Relaxed structures: Fm-3m AgCl(100) on Fm-3m AgBr(100)

1 cell of AgCl(100) on 1 of AgBr(100), with [01-1] along [011]; the film is strained by +4.3% and +4.3% in the plane and −3.8% along its normal. The learned potential PET-MAD placed the film on the substrate, for up to three pairs of terminations. DFT then relaxed up to 6 Å on each side of the interface, with the rest of the substrate held and the rest of the film rigid, and the same atoms of each slab alone.

The interface (16 Ag, 8 Br and 8 Cl atoms), relaxed in r2SCAN+rVV10:
32
Lattice="4.0586 0 0 0 4.0586 0 0 0 56" pbc="T T F"
Br 4.055 0.018 7.166
Ag 2.028 2.046 7.465
Ag 0.006 0.01 10.025
Br 2.035 2.041 10.239
Br 0 0 13.057
Ag 2.029 2.029 13.057
Ag 0 0 15.927
Br 2.029 2.029 15.927
Br 0 0 18.797
Ag 2.029 2.029 18.797
Ag 0 0 21.667
Br 2.029 2.029 21.667
Br 4.026 0.021 24.545
Ag 1.994 2.053 24.544
Ag 4.031 0.007 27.442
Br 1.997 2.034 27.413
Ag 1.941 1.969 30.188
Cl 3.981 4.019 30.172
Cl 1.923 1.995 32.823
Ag 3.963 4.02 32.818
Ag 1.872 2.009 35.458
Cl 3.901 4.038 35.458
Cl 1.872 2.009 38.105
Ag 3.901 4.038 38.105
Ag 1.872 2.009 40.752
Cl 3.901 4.038 40.752
Cl 1.872 2.009 43.399
Ag 3.901 4.038 43.399
Cl 3.912 4.054 46.009
Ag 1.887 2.022 46.128
Ag 3.919 0.002 48.631
Cl 1.882 2.034 48.811

The strained slab of Fm-3m AgCl(100) alone (8 Ag and 8 Cl atoms), relaxed in r2SCAN+rVV10:
16
Lattice="4.0586 0 0 0 4.0586 0 0 0 32" pbc="T T F"
Cl 3.203 4.051 6.655
Ag 0.761 2.021 7.076
Ag 3.862 4.051 9.277
Cl 1.873 2.024 9.428
Ag 1.83 2.016 12.018
Cl 3.859 4.045 12.018
Cl 1.83 2.016 14.665
Ag 3.859 4.045 14.665
Ag 1.83 2.016 17.312
Cl 3.859 4.045 17.312
Cl 1.83 2.016 19.959
Ag 3.859 4.045 19.959
Cl 3.87 0.002 22.569
Ag 1.845 2.029 22.688
Ag 3.877 0.009 25.191
Cl 1.84 2.041 25.372
